Relaxed structures from a DFT study of the aqueous cleavage of the Si-O bond of Si(OH)3-OAl(OH)3⁻ (a cluster model of a silicate of Al) by HF; 3 further explicit waters

They can include metastable forms and fragments. Learned potentials proposed many of the starting structures.

The reactants' complex (1 Al, 1 F, 13 H, 10 O and 1 Si atoms, charge -1, singlet), relaxed in B3LYP-D4 in a continuum of water:
26
pbc="F F F"
O -1.35 3.036 1.307
Al -0.883 1.366 1.141
O -1.709 0.198 2.161
O -1.312 0.992 -0.607
O 0.824 1.058 1.318
Si 2.054 0.285 0.628
O 3.362 0.186 1.624
O 1.644 -1.267 0.265
O 2.554 1.035 -0.743
F 0.449 1.334 -2.272
O 0.634 -1.343 -2.427
O -1.809 -1.544 -1.284
O -0.713 -2.172 1.226
H -1.144 3.492 2.134
H -2.671 0.242 2.236
H -1.634 0.068 -0.814
H 3.783 1.014 1.896
H 0.809 -1.625 0.678
H 1.818 1.227 -1.385
H -1.102 -1.376 1.671
H 1.096 -1.455 -1.57
H 0.58 -0.36 -2.52
H -0.979 -1.588 -1.831
H -2.538 -1.821 -1.86
H -1.177 -2.179 0.362
H -0.586 1.195 -1.334

The products' complex (1 Al, 1 F, 13 H, 10 O and 1 Si atoms, charge -1, singlet), relaxed in B3LYP-D4 in a continuum of water:
26
pbc="F F F"
O -2.141 -1.361 -0.473
Al -1.327 -0.236 -1.57
O -2.309 -0.03 -3.009
O -1.13 1.291 -0.665
O 0.296 -0.871 -1.879
Si -0.552 -0.336 2.514
O -0.152 1.042 1.744
O -2.005 -0.901 2.076
O 0.646 -1.431 2.437
F -0.685 0.014 4.081
O 2.535 1.192 0.862
O 1.303 2.498 -1.348
O 1.949 -1.443 0.103
H -2.15 -2.3 -0.702
H -1.982 0.563 -3.698
H -1.881 1.902 -0.668
H 2.546 0.261 0.555
H -2.114 -1.123 1.094
H 1.151 -1.497 1.579
H 1.324 -1.269 -0.666
H -0.553 1.191 0.826
H 0.411 2.12 -1.174
H 0.824 -0.408 -2.544
H 1.851 2.094 -0.64
H 2.481 -2.214 -0.143
H 1.663 1.252 1.308

An intermediate (1 Al, 1 F, 13 H, 10 O and 1 Si atoms, charge -1, singlet), relaxed in B3LYP-D4 in a continuum of water:
26
pbc="F F F"
O -1.327 1.864 1.746
Al -0.409 1.766 0.251
O -0.249 3.241 -0.668
O 1.314 1.27 0.759
O -1.022 0.498 -0.735
Si -0.803 -1.039 -1.231
O -1.926 -1.698 -0.064
O -1.693 -1.632 -2.529
O 0.466 -1.983 -0.603
F 0.438 -0.459 -2.487
O 1.128 -1.066 1.922
O -1.564 -0.779 2.487
O 2.541 0.841 -1.519
H -1.083 2.533 2.399
H -0.016 4.051 -0.196
H 1.325 0.4 1.285
H -2.006 -2.661 -0.098
H -1.268 -1.454 -3.38
H 1.278 -1.911 -1.126
H 1.799 0.345 -1.948
H 0.214 -0.995 2.296
H 0.967 -1.524 1.061
H -1.543 0.197 2.34
H -1.746 -1.144 1.582
H 3.286 0.221 -1.497
H 1.901 1.116 -0.049

An intermediate (1 Al, 1 F, 13 H, 10 O and 1 Si atoms, charge -1, singlet), relaxed in B3LYP-D4 in a continuum of water:
26
pbc="F F F"
O -1.43 -0.239 1.779
Al 0.177 0.417 1.534
O 1.365 -0.662 2.253
O 0.324 2.103 2.01
O 0.373 0.459 -0.267
Si 0.154 1.69 -1.617
O 1.532 1.042 -2.321
O -1.336 0.971 -1.946
O 0.237 2.964 -0.562
F -0.054 2.783 -2.935
O 1.278 -3.132 1.167
O -2.458 -1.169 -0.582
O 0.15 -2.066 -1.11
H -1.698 -0.519 2.664
H 2.282 -0.359 2.308
H 1.121 2.378 2.482
H 1.737 1.444 -3.177
H -1.795 1.366 -2.701
H 0.318 2.754 0.399
H 0.672 -3.663 1.706
H 1.326 -2.248 1.624
H -2.185 -0.905 0.331
H -2.158 -0.402 -1.123
H -0.819 -1.991 -0.952
H 0.506 -2.544 -0.322
H 0.382 -0.471 -0.64
